Relaxed crystal structures

LiLaBiSb (P4/nmm), relaxed in r2SCAN+rVV10:
{"group": "P4/nmm", "origin": 2, "cell": {"a": 4.454, "c": 11.03}, "sites": [["La", "2c", 0.25, 0.25, 0.2539], ["Li", "2a", 0.75, 0.25, 0], ["Bi", "2b", 0.75, 0.25, 0.5], ["Sb", "2c", 0.25, 0.25, 0.8451]]}

NaLaBiSb (P4/nmm), relaxed in r2SCAN+rVV10:
{"group": "P4/nmm", "origin": 2, "cell": {"a": 4.473, "c": 12.117}, "sites": [["La", "2c", 0.25, 0.25, 0.2757], ["Na", "2a", 0.75, 0.25, 0], ["Bi", "2b", 0.75, 0.25, 0.5], ["Sb", "2c", 0.25, 0.25, 0.8159]]}

CaMgBiSb (P4/nmm), relaxed in r2SCAN+rVV10:
{"group": "P4/nmm", "origin": 2, "cell": {"a": 4.493, "c": 11.339}, "sites": [["Ca", "2c", 0.25, 0.25, 0.2774], ["Mg", "2a", 0.75, 0.25, 0], ["Bi", "2b", 0.75, 0.25, 0.5], ["Sb", "2c", 0.25, 0.25, 0.8401]]}

SrMgBiSb (P4/nmm), relaxed in r2SCAN+rVV10:
{"group": "P4/nmm", "origin": 2, "cell": {"a": 4.559, "c": 11.842}, "sites": [["Sr", "2c", 0.25, 0.25, 0.2751], ["Mg", "2a", 0.75, 0.25, 0], ["Bi", "2b", 0.75, 0.25, 0.5], ["Sb", "2c", 0.25, 0.25, 0.8506]]}

LiLaSbAs (P4/nmm), relaxed in r2SCAN+rVV10:
{"group": "P4/nmm", "origin": 2, "cell": {"a": 4.209, "c": 10.737}, "sites": [["La", "2c", 0.25, 0.25, 0.2483], ["Li", "2a", 0.75, 0.25, 0], ["Sb", "2b", 0.75, 0.25, 0.5], ["As", "2c", 0.25, 0.25, 0.8516]]}

YAgSb2 (P4/nmm), relaxed in r2SCAN+rVV10:
{"group": "P4/nmm", "origin": 2, "cell": {"a": 4.277, "c": 10.589}, "sites": [["Y", "2c", 0.25, 0.25, 0.2664], ["Ag", "2a", 0.75, 0.25, 0], ["Sb", "2b", 0.75, 0.25, 0.5], ["Sb", "2c", 0.25, 0.25, 0.8191]]}

LiLaBiSb (I4/mmm), relaxed in r2SCAN+rVV10:
{"group": "I4/mmm", "cell": {"a": 4.45, "c": 22.141}, "sites": [["La", "4e", 0, 0, 0.1225], ["Li", "4d", 0, 0.5, 0.25], ["Bi", "4c", 0, 0.5, 0], ["Sb", "4e", 0, 0, 0.3275]]}

LiLaBiSb (Cmcm), relaxed in r2SCAN+rVV10:
{"group": "Cmcm", "cell": {"a": 4.636, "b": 17.678, "c": 5.392}, "sites": [["La", "4c", 0, 0.1023, 0.25], ["Li", "4c", 0, 0.3207, 0.25], ["Sb", "4c", 0, 0.4673, 0.25], ["Bi", "4c", 0, 0.7454, 0.25]]}
